Relaxed crystal structures

Au (Fm-3m), relaxed in PBE:
{"group": "Fm-3m", "cell": {"a": 4.157}, "sites": [["Au", "4a", 0, 0, 0]]}

BaAu (Pnma), relaxed in PBE:
{"group": "Pnma", "cell": {"a": 8.414, "b": 5.021, "c": 6.475}, "sites": [["Ba", "4c", 0.1848, 0.25, 0.1401], ["Au", "4c", 0.0385, 0.25, 0.6376]]}

LaAu (Pnma), relaxed in PBE:
{"group": "Pnma", "cell": {"a": 7.644, "b": 4.898, "c": 5.971}, "sites": [["La", "4c", 0.1859, 0.25, 0.1455], ["Au", "4c", 0.0403, 0.25, 0.6509]]}

CsBa4Au5 (Cmcm), relaxed in PBE:
{"group": "Cmcm", "cell": {"a": 4.527, "b": 12.445, "c": 25.361}, "sites": [["Cs", "4c", 0, 0.1418, 0.25], ["Ba", "8f", 0, 0.1345, 0.0469], ["Ba", "8f", 0, 0.1324, 0.65], ["Au", "4c", 0, 0.4233, 0.25], ["Au", "8f", 0, 0.4154, 0.0517], ["Au", "8f", 0, 0.424, 0.6404]]}

KBa4Au5 (Cmcm), relaxed in PBE:
{"group": "Cmcm", "cell": {"a": 4.541, "b": 12.167, "c": 24.765}, "sites": [["K", "4c", 0, 0.1488, 0.25], ["Ba", "8f", 0, 0.135, 0.0496], ["Ba", "8f", 0, 0.1325, 0.6537], ["Au", "4c", 0, 0.4394, 0.25], ["Au", "8f", 0, 0.4184, 0.0519], ["Au", "8f", 0, 0.4233, 0.6477]]}

CsBaAu2 (Pmmn), relaxed in PBE:
{"group": "Pmmn", "origin": 2, "cell": {"a": 4.739, "b": 4.944, "c": 13.128}, "sites": [["Cs", "2a", 0.25, 0.25, 0.1143], ["Au", "2a", 0.25, 0.25, 0.7847], ["Au", "2b", 0.25, 0.75, 0.6525], ["Ba", "2b", 0.25, 0.75, 0.392]]}

CsBa4Au5 (Cmcm), relaxed in PBE:
{"group": "Cmcm", "cell": {"a": 4.576, "b": 63.251, "c": 4.971}, "sites": [["Cs", "4c", 0, 0.2259, 0.25], ["Ba", "4c", 0, 0.0262, 0.25], ["Ba", "4c", 0, 0.4296, 0.25], ["Ba", "4c", 0, 0.6227, 0.25], ["Ba", "4c", 0, 0.8327, 0.25], ["Au", "4c", 0, 0.4848, 0.25], ["Au", "4c", 0, 0.0811, 0.25], ["Au", "4c", 0, 0.8881, 0.25], ["Au", "4c", 0, 0.677, 0.25], ["Au", "4c", 0, 0.2953, 0.25]]}

RbBa4Au5 (Cmcm), relaxed in PBE:
{"group": "Cmcm", "cell": {"a": 4.558, "b": 62.008, "c": 4.965}, "sites": [["Rb", "4c", 0, 0.2281, 0.25], ["Ba", "4c", 0, 0.0267, 0.25], ["Ba", "4c", 0, 0.428, 0.25], ["Ba", "4c", 0, 0.6254, 0.25], ["Ba", "4c", 0, 0.8289, 0.25], ["Au", "4c", 0, 0.4844, 0.25], ["Au", "4c", 0, 0.0829, 0.25], ["Au", "4c", 0, 0.8857, 0.25], ["Au", "4c", 0, 0.681, 0.25], ["Au", "4c", 0, 0.2907, 0.25]]}

Rb4Au7Sn2 (R-3m), relaxed in PBE:
{"group": "R-3m", "cell": {"a": 6.956, "c": 29.53}, "sites": [["Au", "3a", 0, 0, 0], ["Au", "18h", 0.1349, 0.8651, 0.0774], ["Sn", "6c", 0, 0, 0.4498], ["Rb", "6c", 0, 0, 0.3165], ["Rb", "6c", 0, 0, 0.1877]]}
